Relaxed structures from a DFT study of the Σ9 (110)/(-7-78)[1-10] asymmetric tilt grain boundary in bcc W

They can include metastable forms and reference structures, such as a clean host or a free molecule. Learned potentials proposed many of the starting structures, and made any amorphous part.

One form of the boundary (W234), relaxed in r2SCAN:
234
Lattice="8.9633 0 0.0007 2.2408 14.2604 0.0017 -0.0035 1.6684 29.7547" pbc="T T T"
W 0 0 0
W 4.482 0 0
W 2.241 1.583 0.017
W 6.722 1.577 0.006
W 4.48 3.177 0.011
W 8.965 3.178 0.011
W 2.24 4.749 0.025
W 6.724 4.756 0.017
W 4.482 6.33 0.001
W 2.244 7.929 0.005
W 6.724 7.933 -0.001
W 4.478 1.586 2.23
W 8.967 1.587 2.23
W 6.723 3.165 2.24
W 2.239 6.337 2.246
W 6.725 6.341 2.246
W 4.482 7.907 2.233
W 8.963 7.91 2.229
W 2.241 9.5 2.22
W 6.723 9.499 2.218
W 4.482 11.094 2.209
W 8.963 11.097 2.211
W 2.243 12.664 2.219
W 6.721 12.665 2.219
W 8.963 14.255 2.244
W 2.241 3.161 2.28
W 4.474 4.764 2.257
W 8.97 4.765 2.257
W 4.482 14.272 2.26
W 2.254 14.299 4.348
W 6.71 14.299 4.349
W 6.721 4.799 4.432
W 8.964 9.546 4.367
W 4.48 9.55 4.368
W 2.242 11.063 4.449
W 6.721 11.063 4.448
W 6.723 1.577 4.549
W 4.538 3.122 4.458
W 8.907 3.121 4.458
W 2.242 4.745 4.508
W 4.46 6.285 4.539
W 8.985 6.282 4.542
W 2.241 7.919 4.497
W 6.722 7.936 4.512
W 8.964 12.647 4.538
W 4.481 12.663 4.527
W 2.241 1.654 4.745
W 4.465 8.085 6.428
W 8.978 8.08 6.427
W 2.233 12.882 6.402
W 6.73 12.878 6.402
W 6.726 3.555 6.629
W 4.55 1.319 6.783
W 8.896 1.32 6.784
W 0.893 3.784 6.772
W 3.592 3.785 6.773
W 4.48 10.825 6.905
W 8.965 10.803 6.911
W 2.241 6.621 7.021
W 6.721 6.772 7.048
W 4.481 13.459 7.643
W 8.964 13.392 7.714
W 2.243 9.502 7.806
W 6.721 9.522 7.801
W 4.543 5.698 8.2
W 8.9 5.696 8.198
W 2.242 1.749 8.27
W 6.723 1.695 8.389
W 2.24 12.016 8.801
W 6.724 12.021 8.805
W 4.483 8.271 8.971
W 8.961 8.268 8.972
W 2.24 4.403 9.134
W 6.721 4.393 9.169
W 2.252 14.696 9.405
W 6.712 14.697 9.404
W 4.481 10.876 9.665
W 8.964 10.863 9.676
W 2.241 7.024 9.885
W 6.722 7.036 9.904
W 4.472 3.109 10.026
W 8.973 3.108 10.024
W 4.482 13.522 10.414
W 8.963 13.516 10.434
W 2.241 9.628 10.661
W 6.722 9.632 10.662
W 4.479 5.757 10.903
W 8.965 5.756 10.903
W 2.24 1.904 11.098
W 6.723 1.893 11.137
W 2.242 12.268 11.442
W 6.72 12.272 11.444
W 4.482 8.41 11.65
W 8.963 8.406 11.653
W 2.24 4.531 11.858
W 6.722 4.529 11.861
W 2.245 14.928 12.129
W 6.718 14.928 12.13
W 4.482 11.047 12.419
W 8.963 11.048 12.422
W 2.239 7.172 12.638
W 6.722 7.171 12.642
W 4.479 3.293 12.846
W 8.965 3.293 12.847
W 4.48 13.693 13.144
W 8.964 13.689 13.153
W 2.24 9.81 13.401
W 6.723 9.812 13.402
W 4.482 5.934 13.613
W 8.962 5.934 13.613
W 2.24 2.067 13.857
W 6.722 2.068 13.861
W 2.24 12.465 14.16
W 6.722 12.466 14.16
W 4.481 8.584 14.387
W 8.963 8.587 14.389
W 2.24 4.703 14.605
W 6.722 4.702 14.612
W -0.001 0.836 14.877
W 4.481 0.836 14.877
W 4.481 11.23 15.142
W 8.963 11.229 15.149
W 2.24 7.345 15.366
W 6.722 7.348 15.367
W 4.481 3.466 15.595
W 8.963 3.467 15.595
W 4.481 13.865 15.893
W 8.963 13.865 15.897
W 2.241 9.998 16.141
W 6.721 9.998 16.141
W 4.48 6.12 16.353
W 8.963 6.122 16.353
W 2.239 2.243 16.602
W 6.723 2.239 16.61
W 2.238 12.639 16.908
W 6.724 12.639 16.908
W 4.481 8.761 17.112
W 8.964 8.76 17.117
W 2.24 4.884 17.333
W 6.721 4.885 17.335
W 4.485 1.004 17.624
W 8.958 1.004 17.626
W 4.481 11.403 17.893
W 8.963 11.401 17.897
W 2.24 7.526 18.102
W 6.721 7.522 18.105
W 4.483 3.66 18.31
W 8.961 3.664 18.312
W 4.48 14.039 18.617
W 8.963 14.028 18.656
W 2.238 10.176 18.852
W 6.724 10.175 18.852
W 4.481 6.3 19.093
W 8.962 6.304 19.093
W 2.24 2.416 19.32
W 6.721 2.41 19.341
W 2.23 12.824 19.73
W 6.731 12.823 19.728
W 4.481 8.896 19.85
W 8.962 8.908 19.87
W 2.239 5.069 20.078
W 6.722 5.056 20.09
W 8.951 1.237 20.35
W 4.491 1.235 20.351
W 4.482 11.539 20.586
W 8.963 11.529 20.62
W 2.242 7.664 20.783
W 6.72 7.661 20.784
W 4.479 3.911 20.95
W 8.963 3.916 20.953
W 4.48 14.237 21.365
W 8.961 14.183 21.484
W 2.303 10.236 21.556
W 6.66 10.235 21.554
W 8.96 6.43 21.949
W 2.239 2.54 22.04
W 4.482 6.41 21.954
W 6.722 2.473 22.112
W 4.482 9.16 22.706
W 8.962 9.311 22.734
W 2.238 5.129 22.844
W 6.723 5.107 22.85
W 7.611 12.147 22.982
W 10.31 12.148 22.982
W 2.307 14.612 22.97
W 6.653 14.613 22.972
W 4.477 12.377 23.125
W 6.738 7.847 23.327
W 2.225 7.852 23.327
W 4.473 3.054 23.352
W 8.97 3.05 23.353
W 8.962 14.278 25.01
W 2.239 3.285 25.217
W 6.722 3.269 25.227
W 4.481 7.997 25.243
W 6.743 9.647 25.216
W 2.218 9.65 25.213
W 8.961 11.187 25.247
W 4.48 14.355 25.205
W 4.482 4.869 25.306
W 8.961 4.869 25.306
W 8.962 8.013 25.258
W 4.482 11.133 25.322
W 2.296 12.811 25.297
W 6.665 12.81 25.297
W 4.493 1.633 25.406
W 8.949 1.633 25.406
W 2.239 6.386 25.388
W 6.723 6.382 25.387
W 2.24 1.677 27.511
W 6.721 1.66 27.494
W 4.482 3.267 27.535
W 8.96 3.268 27.535
W 2.24 4.835 27.544
W 6.721 4.838 27.546
W 4.48 6.433 27.537
W 8.962 6.432 27.534
W 2.24 8.022 27.525
W 6.721 8.025 27.521
W 4.479 9.591 27.509
W 8.964 9.595 27.508
W 2.233 11.167 27.497
W 6.729 11.168 27.498
W 4.48 12.767 27.514
W 8.962 12.771 27.475
W 2.236 14.345 27.524
W 6.725 14.346 27.525
W 8.959 8.003 29.749
W 4.479 11.176 29.737
W 8.963 11.183 29.729
W 2.238 12.754 29.744
W 6.723 12.755 29.743
W 8.962 14.349 29.737
W 4.481 14.355 29.749

One form of the boundary (W106), relaxed in r2SCAN:
106
Lattice="4.4816 0 0 2.2408 14.2604 0.001 0 -1.789 27.0592" pbc="T T T"
W 1.12 0.006 1.118
W 3.361 4.742 1.132
W 1.12 6.328 1.128
W 3.361 7.916 1.108
W 5.602 9.508 1.085
W 3.361 11.095 1.09
W 5.602 12.69 1.099
W 3.361 1.579 1.158
W 1.12 3.165 1.154
W 3.361 6.367 3.344
W 5.602 7.897 3.347
W 3.361 9.5 3.319
W 5.602 11.115 3.305
W 3.361 12.684 3.333
W 3.361 0.029 3.412
W 1.12 1.601 3.424
W 3.361 3.134 3.382
W 1.12 4.755 3.365
W 3.361 4.713 5.379
W 5.602 9.566 5.427
W 1.12 0.007 5.483
W 3.361 11.016 5.499
W 5.602 12.69 5.606
W 1.12 6.307 5.735
W 3.361 7.905 5.665
W 1.12 3.193 5.836
W 3.361 1.888 6.682
W 3.361 12.515 7.494
W 5.602 8.345 7.581
W 3.361 4.546 7.831
W 1.12 0.813 7.97
W 5.602 11.071 8.077
W 3.361 7.162 8.389
W 1.12 3.351 8.644
W 3.361 -0.509 8.921
W 3.361 9.842 9.115
W 1.12 5.959 9.414
W 3.361 2.084 9.644
W 3.361 12.486 10.008
W 5.602 8.608 10.186
W 3.361 4.727 10.436
W 1.12 0.904 10.68
W 5.602 11.247 10.901
W 3.361 7.374 11.155
W 1.12 3.507 11.416
W 3.361 -0.356 11.666
W 3.361 10.01 11.893
W 1.12 6.141 12.161
W 3.361 2.277 12.42
W 3.361 12.665 12.66
W 5.602 8.787 12.891
W 3.361 4.918 13.156
W 1.12 1.05 13.409
W 5.602 11.423 13.65
W 3.361 7.555 13.904
W 1.12 3.687 14.168
W 3.361 -0.192 14.4
W 3.361 10.197 14.64
W 5.602 6.332 14.898
W 3.361 2.463 15.167
W 3.361 12.83 15.393
W 5.602 8.967 15.643
W 3.361 5.099 15.904
W 1.12 1.227 16.158
W 5.602 11.569 16.379
W 3.361 7.746 16.623
W 1.12 3.865 16.874
W 3.361 -0.013 17.052
W 3.361 10.389 17.415
W 5.602 6.515 17.645
W 3.361 2.631 17.944
W 3.361 12.982 18.138
W 5.602 9.122 18.415
W 3.361 5.312 18.671
W 1.12 1.403 18.982
W 5.602 11.661 19.09
W 3.361 7.927 19.228
W 1.12 4.128 19.479
W 3.361 -0.042 19.565
W 3.361 10.586 20.377
W 5.602 9.28 21.223
W 5.602 6.166 21.324
W 3.361 4.569 21.395
W 1.12 -0.217 21.454
W 3.361 1.458 21.56
W 1.12 2.907 21.633
W 5.602 12.466 21.576
W 3.361 7.76 21.68
W 5.602 10.872 23.636
W 3.361 12.444 23.647
W 3.361 -0.21 23.726
W 3.361 2.973 23.74
W 1.12 4.576 23.712
W 3.361 6.106 23.715
W 5.602 7.718 23.694
W 3.361 9.34 23.678
W 1.12 1.359 23.754
W 5.602 6.145 25.931
W 3.361 7.732 25.927
W 5.602 9.308 25.906
W 3.361 10.895 25.902
W 5.602 12.468 25.941
W 1.12 -0.216 25.96
W 3.361 1.379 25.97
W 1.12 2.966 25.974
W 3.361 4.558 25.951

One form of the boundary (W220), relaxed in r2SCAN:
220
Lattice="8.9633 0 -0.0013 -2.2408 14.2604 0.0004 -2.2263 4.5492 28.0225" pbc="T T T"
W 1.12 1.578 1.13
W 5.603 1.578 1.127
W 3.36 3.161 1.12
W 7.844 3.172 1.131
W 1.119 4.751 1.122
W 5.603 4.752 1.121
W 3.361 6.331 1.12
W 7.843 6.336 1.127
W 1.119 7.923 1.125
W 5.603 7.924 1.125
W -1.12 9.51 1.109
W 3.361 9.507 1.104
W 1.116 11.092 1.109
W 5.606 11.093 1.109
W -1.121 12.681 1.121
W 3.362 12.68 1.12
W 1.12 14.258 1.117
W 5.602 14.263 1.114
W 3.361 4.729 3.342
W 1.121 9.495 3.338
W 5.602 9.496 3.337
W -1.12 11.118 3.345
W 3.36 11.113 3.31
W 1.122 12.697 3.342
W 5.601 12.698 3.34
W 3.358 1.587 3.37
W 7.846 1.592 3.37
W 1.117 3.149 3.38
W 5.605 3.155 3.375
W 7.844 4.747 3.372
W 1.111 6.337 3.369
W 5.611 6.338 3.367
W -1.12 7.897 3.364
W 3.361 7.91 3.358
W -1.121 14.261 3.395
W 3.361 14.277 3.382
W 3.361 6.175 5.486
W -1.121 9.509 5.47
W 3.364 9.469 5.495
W 1.216 11.193 5.481
W 5.507 11.201 5.477
W 1.115 14.349 5.544
W 5.606 14.351 5.54
W 1.101 4.741 5.552
W 5.623 4.748 5.551
W -1.12 6.293 5.609
W 1.119 1.54 5.668
W 5.604 1.567 5.651
W 3.364 3.153 5.693
W 7.841 3.165 5.692
W 1.129 7.937 5.75
W 5.595 7.942 5.751
W -1.121 12.616 5.803
W 3.361 12.745 5.769
W 3.365 7.45 7.576
W 0.201 10.365 7.639
W 6.496 10.375 7.641
W 1.132 3.218 7.653
W 5.596 3.225 7.652
W -1.12 7.929 7.676
W 1.122 13.137 7.764
W 5.618 13.184 7.776
W 3.362 9.912 8.093
W 1.102 5.886 8.165
W 5.632 5.884 8.165
W 3.37 1.809 8.281
W 7.844 1.808 8.277
W -1.121 12.373 8.919
W 3.379 12.368 8.878
W -1.115 4.581 9.136
W 3.365 4.594 9.109
W 1.193 8.398 9.105
W 5.539 8.393 9.109
W -1.115 14.95 9.428
W 3.367 14.942 9.437
W 1.174 11.119 9.929
W 5.56 11.118 9.939
W -1.117 7.12 10.11
W 3.367 7.171 10.13
W 1.125 3.305 10.236
W 5.608 3.311 10.238
W 1.131 13.776 10.517
W 5.604 13.777 10.525
W -1.115 9.828 10.679
W 3.366 9.852 10.849
W 1.137 5.931 10.988
W 5.596 5.932 10.991
W 3.367 2.102 11.196
W 7.848 2.097 11.197
W -1.116 12.505 11.588
W 3.366 12.528 11.593
W 1.116 8.606 11.81
W 5.618 8.607 11.822
W -1.115 4.701 11.976
W 3.365 4.705 11.977
W -1.115 15.137 12.249
W 3.367 15.146 12.252
W 1.122 11.273 12.56
W 5.611 11.271 12.568
W -1.118 7.354 12.764
W 3.369 7.351 12.777
W 1.126 3.485 12.977
W 5.607 3.489 12.978
W 1.125 13.935 13.277
W 5.608 13.933 13.279
W -1.116 10.025 13.5
W 3.369 10.028 13.54
W 1.126 6.112 13.742
W 5.607 6.114 13.743
W 3.366 2.275 14.011
W 7.848 2.275 14.01
W -1.115 12.696 14.279
W 3.366 12.698 14.28
W 1.123 8.782 14.483
W 5.608 8.785 14.522
W -1.116 4.877 14.743
W 3.367 4.875 14.745
W -1.115 15.321 15.044
W 3.366 15.325 15.045
W 1.123 11.459 15.246
W 5.61 11.456 15.258
W -1.119 7.539 15.454
W 3.37 7.536 15.462
W 1.125 3.664 15.77
W 5.607 3.673 15.774
W 1.127 14.105 16.045
W 5.607 14.109 16.046
W -1.126 10.203 16.2
W 3.376 10.204 16.212
W 1.126 6.282 16.43
W 5.608 6.305 16.435
W -3.356 16.713 16.825
W 1.125 16.708 16.826
W -1.104 12.877 17.032
W 3.355 12.879 17.034
W 1.126 8.958 17.174
W 5.608 8.982 17.343
W -1.112 5.033 17.497
W 3.361 5.034 17.506
W -1.116 15.499 17.784
W 3.367 15.505 17.786
W 1.125 11.639 17.892
W 5.609 11.69 17.912
W -1.068 7.692 18.083
W 3.319 7.69 18.093
W 1.125 3.868 18.585
W 5.607 3.86 18.594
W -1.047 10.417 18.914
W 3.299 10.412 18.917
W 1.127 14.216 18.914
W 5.607 14.228 18.886
W 1.113 6.442 19.144
W 5.613 6.436 19.103
W -3.352 17.001 19.745
W 1.122 17.001 19.742
W 1.13 8.898 19.929
W -1.14 12.925 19.857
W 3.39 12.924 19.857
W -1.126 5.626 20.246
W 3.37 5.673 20.258
W 5.612 10.881 20.346
W -2.004 8.435 20.381
W 4.291 8.445 20.383
W 1.127 11.36 20.446
W -1.104 15.585 20.37
W 3.36 15.592 20.369
W 5.613 6.194 22.219
W 1.131 6.065 22.253
W -1.103 10.868 22.271
W 3.363 10.872 22.272
W -3.349 15.645 22.33
W 1.128 15.657 22.33
W 5.612 12.516 22.413
W -1.112 17.243 22.371
W 3.373 17.269 22.354
W -1.114 4.458 22.482
W 3.377 4.461 22.478
W -1.015 7.609 22.545
W 3.276 7.617 22.541
W 1.128 9.341 22.527
W 1.131 12.634 22.536
W -1.131 14.062 22.472
W 3.391 14.069 22.471
W 5.613 9.3 22.552
W 1.131 4.533 24.64
W 5.613 4.549 24.628
W -1.113 15.655 24.647
W 3.375 15.661 24.642
W -1.108 6.112 24.682
W 3.37 6.113 24.681
W 1.132 7.697 24.713
W 5.612 7.692 24.677
W -1.11 9.314 24.685
W 3.371 9.315 24.684
W 1.131 10.9 24.664
W 5.612 10.912 24.658
W -1.119 12.472 24.655
W 3.381 12.473 24.654
W -3.352 14.063 24.65
W 1.131 14.081 24.68
W -3.354 17.217 24.652
W 1.134 17.223 24.652
W -1.11 4.547 26.908
W 3.372 4.551 26.905
W 1.13 6.13 26.902
W 5.613 6.129 26.901
W -1.114 7.717 26.913
W 3.376 7.718 26.913
W 1.131 9.303 26.919
W 5.612 9.3 26.913
W -1.111 10.886 26.897
W 3.373 10.887 26.897
W -3.351 12.474 26.895
W 1.131 12.479 26.903
W -1.111 14.057 26.901
W 3.373 14.058 26.9
W -3.352 15.638 26.891
W 1.132 15.649 26.903
W -1.111 17.231 26.895
W 3.372 17.232 26.892

One form of the boundary (W125), relaxed in r2SCAN:
125
Lattice="4.4816 0 0 2.2408 14.2604 -0.0029 0 -0.4482 31.8473" pbc="T T T"
W 2.241 0.794 1.127
W 4.482 2.38 1.143
W 2.241 3.96 1.146
W 4.482 5.543 1.133
W 2.241 7.13 1.122
W 4.482 8.717 1.101
W 2.241 10.297 1.1
W 4.482 11.888 1.106
W 2.241 13.472 1.112
W 4.482 7.12 3.345
W 2.241 8.705 3.341
W 4.482 10.297 3.328
W 2.241 11.881 3.335
W 4.482 0.799 3.37
W 2.241 2.379 3.385
W 4.482 3.958 3.404
W 2.241 5.543 3.377
W 4.482 13.465 3.356
W 4.482 8.745 5.542
W 2.241 10.263 5.544
W 2.241 0.788 5.607
W 4.482 5.508 5.6
W 2.241 7.152 5.6
W 4.482 11.862 5.566
W 2.241 13.485 5.561
W 4.482 2.396 5.674
W 2.241 3.981 5.657
W 4.482 7.155 7.537
W 2.241 11.841 7.618
W 2.241 2.446 7.739
W 4.482 0.792 7.849
W 4.482 13.332 7.821
W 2.241 5.688 8.049
W 4.482 10.139 7.969
W 2.241 8.564 8.776
W 4.482 4.461 9.004
W 2.241 0.776 9.711
W 2.241 11.006 9.916
W 4.482 7.184 10.008
W 2.241 3.384 10.215
W 2.241 13.644 10.377
W 4.482 9.81 10.733
W 2.241 5.951 10.882
W 4.482 2.067 11.162
W 4.482 12.458 11.441
W 2.241 8.554 11.682
W 4.482 4.7 11.882
W 2.241 0.829 12.256
W 2.241 11.213 12.504
W 4.482 7.335 12.67
W 2.241 3.495 12.925
W 2.241 13.861 13.187
W 4.482 9.972 13.455
W 2.241 6.109 13.663
W 4.482 2.25 13.918
W 4.482 12.621 14.186
W 2.241 8.735 14.44
W 4.482 4.883 14.657
W 2.241 1.01 14.927
W 2.241 11.388 15.19
W 4.482 7.518 15.425
W 2.241 3.653 15.663
W 2.241 14.033 15.921
W 4.482 10.153 16.185
W 2.241 6.288 16.422
W 4.482 2.418 16.657
W 4.482 12.796 16.921
W 2.241 8.923 17.19
W 4.482 5.071 17.407
W 2.241 1.185 17.662
W 2.241 11.556 17.929
W 4.482 7.697 18.184
W 2.241 3.834 18.392
W 4.482 -0.055 18.66
W 4.482 10.31 18.922
W 2.241 6.47 19.177
W 4.482 2.593 19.343
W 4.482 12.977 19.591
W 2.241 9.106 19.966
W 4.482 5.252 20.165
W 2.241 1.347 20.407
W 2.241 11.739 20.685
W 4.482 7.855 20.966
W 2.241 3.995 21.114
W 4.482 0.161 21.47
W 4.482 10.421 21.633
W 2.241 6.622 21.839
W 4.482 2.8 21.931
W 4.482 13.03 22.137
W 2.241 9.344 22.843
W 4.482 5.242 23.071
W 4.482 8.118 23.798
W 2.241 3.667 23.879
W 2.241 0.474 24.026
W 2.241 13.014 23.999
W 4.482 11.359 24.108
W 4.482 1.965 24.229
W 2.241 6.651 24.31
W 4.482 6.654 26.247
W 2.241 8.297 26.248
W 4.482 9.824 26.19
W 2.241 11.409 26.173
W 4.482 13.018 26.24
W 4.482 0.321 26.286
W 2.241 1.944 26.281
W 4.482 3.543 26.303
W 2.241 5.061 26.305
W 2.241 9.848 28.443
W 2.241 0.341 28.492
W 4.482 1.924 28.513
W 2.241 3.509 28.52
W 4.482 5.1 28.506
W 2.241 6.686 28.502
W 4.482 8.263 28.47
W 4.482 11.426 28.462
W 2.241 13.006 28.478
W 4.482 0.334 30.735
W 2.241 1.918 30.741
W 4.482 3.509 30.747
W 2.241 5.089 30.746
W 4.482 6.676 30.726
W 2.241 8.263 30.714
W 4.482 9.846 30.702
W 2.241 11.426 30.705
W 4.482 13.011 30.72

One form of the boundary (W125), relaxed in r2SCAN:
125
Lattice="4.4816 0 0 2.2408 14.2604 0.0019 0 6.7019 31.8281" pbc="T T T"
W 1.12 1.585 1.127
W 3.361 3.161 1.142
W 1.12 4.746 1.141
W 3.361 6.336 1.118
W 5.602 7.922 1.1
W 3.361 9.515 1.106
W 5.602 11.1 1.096
W 3.361 12.675 1.113
W 5.602 14.263 1.131
W 1.12 6.332 3.337
W 3.361 7.94 3.331
W 5.602 9.533 3.325
W 3.361 1.568 3.377
W 1.12 3.159 3.388
W 3.361 4.744 3.383
W 3.361 11.098 3.358
W 5.602 12.676 3.354
W 3.361 14.247 3.373
W 1.12 8.016 5.45
W 1.12 1.543 5.555
W 3.361 3.122 5.63
W 1.12 4.718 5.64
W 3.361 6.386 5.557
W 5.602 11.129 5.56
W 3.361 12.595 5.57
W 5.602 14.229 5.695
W 3.361 9.555 5.761
W 1.12 6.659 7.486
W 3.361 4.82 7.65
W 3.361 14.099 7.614
W 5.602 9.704 7.707
W 1.12 2.398 8.156
W 5.602 12.587 8.214
W 3.361 8.648 8.652
W 5.602 15.294 9.089
W 1.12 4.834 9.166
W 3.361 11.323 9.256
W 1.12 7.546 9.885
W 3.361 3.559 10.032
W 3.361 13.997 10.169
W 5.602 10.165 10.384
W 3.361 6.256 10.71
W 1.12 2.365 10.938
W 5.602 12.767 11.065
W 3.361 8.913 11.426
W 1.12 5.026 11.798
W 5.602 15.388 11.903
W 3.361 11.534 12.104
W 1.12 7.688 12.491
W 3.361 3.775 12.717
W 3.361 14.155 12.873
W 5.602 10.329 13.14
W 3.361 6.453 13.458
W 3.361 16.801 13.683
W 5.602 12.934 13.883
W 3.361 9.093 14.176
W 1.12 5.206 14.455
W 5.602 15.568 14.643
W 3.361 11.71 14.889
W 1.12 7.862 15.203
W 3.361 3.977 15.432
W 3.361 14.34 15.635
W 1.12 10.483 15.914
W 3.361 6.626 16.193
W 3.361 16.989 16.395
W 5.602 13.105 16.625
W 3.361 9.257 16.938
W 1.12 5.398 17.185
W 5.602 15.761 17.372
W 3.361 11.873 17.652
W 1.12 8.032 17.945
W 3.361 4.166 18.145
W 3.361 14.513 18.369
W 1.12 10.637 18.687
W 3.361 6.811 18.954
W 3.361 17.191 19.111
W 5.602 13.279 19.336
W 3.361 9.432 19.724
W 1.12 5.578 19.924
W 5.602 15.94 20.029
W 3.361 12.053 20.401
W 1.12 8.2 20.762
W 5.602 18.602 20.889
W 3.361 14.71 21.118
W 1.12 10.801 21.443
W 3.361 6.969 21.658
W 3.361 17.408 21.796
W 5.602 13.42 21.942
W 3.361 9.644 22.571
W 1.12 5.673 22.738
W 5.602 16.133 22.661
W 3.361 12.318 23.175
W 1.12 8.38 23.613
W 5.602 18.568 23.672
W 1.12 11.263 24.12
W 3.361 6.867 24.213
W 3.361 16.146 24.177
W 5.602 14.307 24.342
W 1.12 6.738 26.133
W 3.361 11.411 26.066
W 5.602 16.249 26.187
W 3.361 17.844 26.197
W 3.361 8.371 26.258
W 1.12 9.837 26.267
W 3.361 14.581 26.27
W 5.602 19.424 26.273
W 5.602 12.95 26.377
W 3.361 16.222 28.444
W 5.602 17.807 28.439
W 3.361 6.72 28.454
W 1.12 8.29 28.473
W 3.361 9.869 28.469
W 1.12 11.433 28.503
W 3.361 13.027 28.497
W 5.602 14.635 28.491
W 3.361 19.399 28.451
W 1.12 6.704 30.696
W 3.361 8.292 30.714
W 1.12 9.866 30.731
W 3.361 11.452 30.721
W 1.12 13.045 30.727
W 3.361 14.631 30.709
W 5.602 16.221 30.686
W 3.361 17.805 30.685
W 5.602 19.382 30.701
